Relaxed surfaces of YNiIn (P-62m)

Miller indices refer to the conventional cell with roughly a = 7.5 Å, c = 3.8 Å. A slab's termination, or an adsorbate's site, needn't be the most stable one. Unless it was free, the lattice is the bulk crystal's, which may come from another functional.

A (11-21) slab with N added as an adsorbate (In9NNi9Y9), relaxed in RPBE with the first 14 atoms held:
28
Lattice="8.4693 0 0 -1.6276 8.3114 0 0 0 22.0273" pbc="T T F"
In 5.064 6.152 6.356
Ni 6.706 8.147 6.533
In 2.481 0.407 6.9
In -0.077 2.513 6.9
Y 3.075 3.736 7.04
Y 5.673 0.762 7.559
Y -0.343 5.713 7.559
Ni 5.9 3.803 7.721
Ni 2.598 6.521 7.721
In 0.012 0.014 9.116
Ni 1.738 2.111 9.091
Y 4.857 5.9 9.574
In 4.322 2.629 9.751
In 1.75 4.746 9.751
Y 7.507 2.995 10.141
Y 1.471 7.912 10.197
Ni 5.988 0.429 10.418
Ni -0.722 5.948 10.429
Ni 3.502 4.306 11.744
N 0.066 6.992 11.969
In 1.852 2.227 12.094
Y 6.673 8.128 12.232
In 5.998 4.814 12.554
In 3.643 6.859 12.595
Y 5.006 1.761 12.729
Ni 7.688 2.745 12.781
Y 0.826 5.184 12.86
Ni 1.302 8.177 12.865

A (11-21) slab with N added as an adsorbate (In9NNi9Y9), relaxed in RPBE with the first 14 atoms held:
28
Lattice="8.4693 0 0 -1.6276 8.3114 0 0 0 22.0273" pbc="T T F"
In 5.064 6.152 6.356
Ni 6.706 8.147 6.533
In 2.481 0.407 6.9
In -0.077 2.513 6.9
Y 3.075 3.736 7.04
Y 5.673 0.762 7.559
Y -0.343 5.713 7.559
Ni 5.9 3.803 7.721
Ni 2.598 6.521 7.721
In 0.012 0.014 9.116
Ni 1.738 2.111 9.091
Y 4.857 5.9 9.574
In 4.322 2.629 9.751
In 1.75 4.746 9.751
Y 7.493 2.941 10.116
Y 1.499 7.921 10.124
Ni -0.791 5.862 10.295
Ni 5.961 0.42 10.396
Ni 3.44 4.231 11.778
In 1.792 2.129 11.989
Y 6.651 7.94 12.339
In 5.948 4.695 12.427
In 3.513 6.798 12.449
Y 4.925 1.691 12.744
Ni 7.609 2.58 12.743
Ni 1.187 8.077 12.838
Y 0.638 5.131 12.859
N -0.18 7.029 13.383
